Relaxed crystal structures

Ta4Ga2C (Fd-3m), relaxed in r2SCAN:
{"group": "Fd-3m", "origin": 2, "cell": {"a": 11.866}, "sites": [["Ta", "16c", 0, 0, 0], ["Ta", "48f", 0.4316, 0.125, 0.125], ["Ga", "32e", 0.2182, 0.2182, 0.2182], ["C", "16d", 0.5, 0.5, 0.5]]}

Ta4ZnGaC (F-43m), relaxed in r2SCAN:
{"group": "F-43m", "cell": {"a": 11.837}, "sites": [["Ta", "16e", 0.8673, 0.8673, 0.8673], ["Ta", "24f", 0.3036, 0, 0], ["Ta", "24g", 0.4407, 0.25, 0.25], ["Ga", "16e", 0.0877, 0.0877, 0.0877], ["Zn", "16e", 0.6527, 0.6527, 0.6527], ["C", "16e", 0.3762, 0.3762, 0.3762]]}

Ta16CuGa7C4 (R3m), relaxed in r2SCAN:
{"group": "R3m", "cell": {"a": 8.388, "c": 20.455}, "sites": [["Ta", "3a", 0, 0, 0], ["Ta", "9b", 0.8466, 0.1534, 0.1561], ["Ta", "9b", 0.2075, 0.7925, 0.2199], ["Ta", "9b", 0.7932, 0.2068, 0.0134], ["Ta", "9b", 0.7968, 0.2032, 0.7649], ["Ta", "9b", 0.2068, 0.7932, 0.967], ["Cu", "3a", 0, 0, 0.2122], ["Ga", "9b", 0.1321, 0.8679, 0.0828], ["Ga", "3a", 0, 0, 0.7803], ["Ga", "9b", 0.8835, 0.1165, 0.8955], ["C", "3a", 0, 0, 0.4905], ["C", "9b", 0.1661, 0.8339, 0.3247]]}

Ta4WGa3C (P6322), relaxed in r2SCAN:
{"group": "P6_322", "cell": {"a": 7.635, "c": 5.286}, "sites": [["W", "2c", "1/3", "2/3", 0.25], ["Ta", "2d", "1/3", "2/3", 0.75], ["Ta", "6g", 0.2341, 0, 0], ["Ga", "6g", 0.5922, 0, 0], ["C", "2b", 0, 0, 0.25]]}

Ta3GaC (Cmcm), relaxed in r2SCAN:
{"group": "Cmcm", "cell": {"a": 3.227, "b": 10.804, "c": 8.364}, "sites": [["Ta", "4c", 0, 0.9509, 0.25], ["Ta", "8f", 0, 0.6335, 0.0503], ["Ga", "4c", 0, 0.2573, 0.25], ["C", "4a", 0, 0, 0]]}

Ta9WGa6C2 (P312), relaxed in r2SCAN:
{"group": "P312", "cell": {"a": 7.652, "c": 5.308}, "sites": [["W", "1c", "1/3", "2/3", 0], ["Ta", "1d", "1/3", "2/3", 0.5], ["Ta", "1e", "2/3", "1/3", 0], ["Ta", "1f", "2/3", "1/3", 0.5], ["Ta", "6l", 0.2349, 0.0011, 0.2513], ["Ga", "6l", 0.5916, -0.0021, 0.2458], ["C", "1a", 0, 0, 0], ["C", "1b", 0, 0, 0.5]]}

Ta10Ga5GeC2 (Amm2), relaxed in r2SCAN:
{"group": "Amm2", "cell": {"a": 5.344, "b": 13.262, "c": 7.659}, "sites": [["Ta", "8f", 0.2504, 0.3337, 0], ["Ta", "2a", 0, 0, 0.2315], ["Ta", "2b", 0.5, 0, 0.7654], ["Ta", "4d", 0, 0.1172, 0.8814], ["Ta", "4e", 0.5, 0.1171, 0.1167], ["Ge", "2a", 0, 0, 0.591], ["Ga", "2b", 0.5, 0, 0.4043], ["Ga", "4d", 0, 0.2967, 0.7028], ["Ga", "4e", 0.5, 0.2963, 0.2966], ["C", "4c", 0.25, 0, -0.0013]]}

Ta10Ga5GeC2 (Pmma), relaxed in r2SCAN:
{"group": "Pmma", "cell": {"a": 5.346, "b": 13.261, "c": 7.657}, "sites": [["Ta", "4g", 0, 0.3331, 0], ["Ta", "4h", 0, 0.8344, 0.5], ["Ta", "2e", 0.25, 0, 0.2322], ["Ta", "2f", 0.25, 0.5, 0.7344], ["Ta", "4k", 0.25, 0.117, 0.8823], ["Ta", "4k", 0.25, 0.6172, 0.3829], ["Ge", "2e", 0.25, 0, 0.5947], ["Ga", "2f", 0.25, 0.5, 0.0933], ["Ga", "4k", 0.25, 0.2965, 0.703], ["Ga", "4k", 0.25, 0.7964, 0.2032], ["C", "2a", 0, 0, 0], ["C", "2d", 0, 0.5, 0.5]]}

Ta10Ga5GeC2 (P1), relaxed in r2SCAN:
{"group": "P1", "cell": {"a": 7.872, "b": 7.73, "c": 5.26, "alpha": 90.38, "beta": 90.1, "gamma": 119.6}, "sites": [["Ge", "1a", 0.2923, 0.6552, 0.0046], ["Ta", "1a", 0.3197, 0.651, 0.5043], ["Ta", "1a", 0.6624, 0.3345, 0], ["Ta", "1a", 0.6603, 0.3309, 0.4961], ["Ta", "1a", 0.234, 0.0021, 0.2603], ["Ta", "1a", 0.0002, 0.2259, 0.2488], ["Ta", "1a", 0.7867, 0.7777, 0.259], ["Ta", "1a", 0.7816, 0.0096, 0.7471], ["Ta", "1a", -0.0034, 0.7694, 0.7518], ["Ta", "1a", 0.2366, 0.2339, 0.7499], ["Ta", "1a", 0.5773, -0.0223, 0.2479], ["Ga", "1a", -0.0098, 0.5883, 0.2598], ["Ga", "1a", 0.4063, 0.4075, 0.2454], ["Ga", "1a", 0.4166, -0.0011, 0.7456], ["Ga", "1a", -0.0107, 0.4021, 0.749], ["Ga", "1a", 0.5943, 0.6029, 0.7628], ["C", "1a", 0.0062, 0, 0.0024], ["C", "1a", 0.0092, 0.0078, 0.5051]]}
